Relaxed point defects in Nb3Si (Pm-3n)

Each is one defect in a periodic cell, named by the atoms that it adds and removes. Nearby atoms may have rearranged, and its site needn't be the most stable one. Unless it was free, the lattice is the bulk crystal's, which may come from another functional.

One interstitial B atom (BNb48Si16), relaxed in r2SCAN with the lattice free:
65
Lattice="10.2273 -0.0463 0.0463 -0.0463 10.2273 -0.0464 0.0463 -0.0463 10.2273" pbc="T T T"
Nb 2.555 1.224 0.012
Nb 2.697 3.743 0.006
Si 5.091 5.087 0.003
Nb 2.507 8.898 -0.022
Si 5.066 10.191 -0.02
B 0.719 4.361 0.718
Nb 0.007 2.383 1.336
Nb 5.162 2.506 1.296
Nb 5.055 7.627 1.254
Nb 10.192 7.642 1.284
Nb 9.01 5.053 2.458
Si 2.533 7.612 2.535
Si 7.63 7.611 2.538
Nb 1.25 10.145 2.527
Nb 3.818 10.157 2.547
Nb 6.352 10.167 2.538
Si 2.62 2.46 2.619
Si 7.695 2.498 2.578
Nb 3.856 5.067 2.554
Nb 6.409 5.054 2.553
Nb 8.933 10.141 2.557
Nb 1.337 5.073 2.696
Nb 5.096 7.607 3.823
Nb 10.202 7.577 3.826
Nb 0.013 2.525 3.855
Nb 5.15 2.485 3.864
Nb 2.594 1.215 5.149
Nb 7.7 1.209 5.141
Nb 7.68 3.778 5.1
Si 10.22 5.029 5.137
Si 5.116 5.052 5.111
Nb 2.558 6.328 5.119
Nb 7.662 6.323 5.067
Nb 2.539 8.909 5.093
Nb 7.641 8.886 5.09
Si -0.019 10.195 5.068
Si 5.097 10.164 5.096
Nb 2.574 3.783 5.161
Nb 0.026 2.526 6.408
Nb 5.14 2.495 6.397
Nb 5.091 7.619 6.374
Nb 10.22 7.586 6.371
Nb 8.899 5.048 7.551
Nb 1.285 5.069 7.618
Si 2.539 7.631 7.649
Si 7.642 7.619 7.641
Nb 6.421 -0.057 7.687
Nb 1.302 -0.022 7.679
Nb 8.984 -0.035 7.707
Si 2.582 2.5 7.694
Si 7.696 2.495 7.675
Nb 6.372 5.041 7.673
Nb 3.827 5.059 7.683
Nb 3.824 10.165 7.653
Nb 5.068 7.599 8.937
Nb 10.212 7.709 8.898
Nb 5.166 2.476 8.978
Nb 10.254 2.574 9.056
Si 9.877 5.384 9.876
Nb 7.73 1.206 10.248
Nb 7.665 3.749 10.237
Nb 2.459 6.25 10.207
Nb 7.552 6.362 10.211
Nb 7.674 8.889 10.219
Si 0.004 10.169 10.173
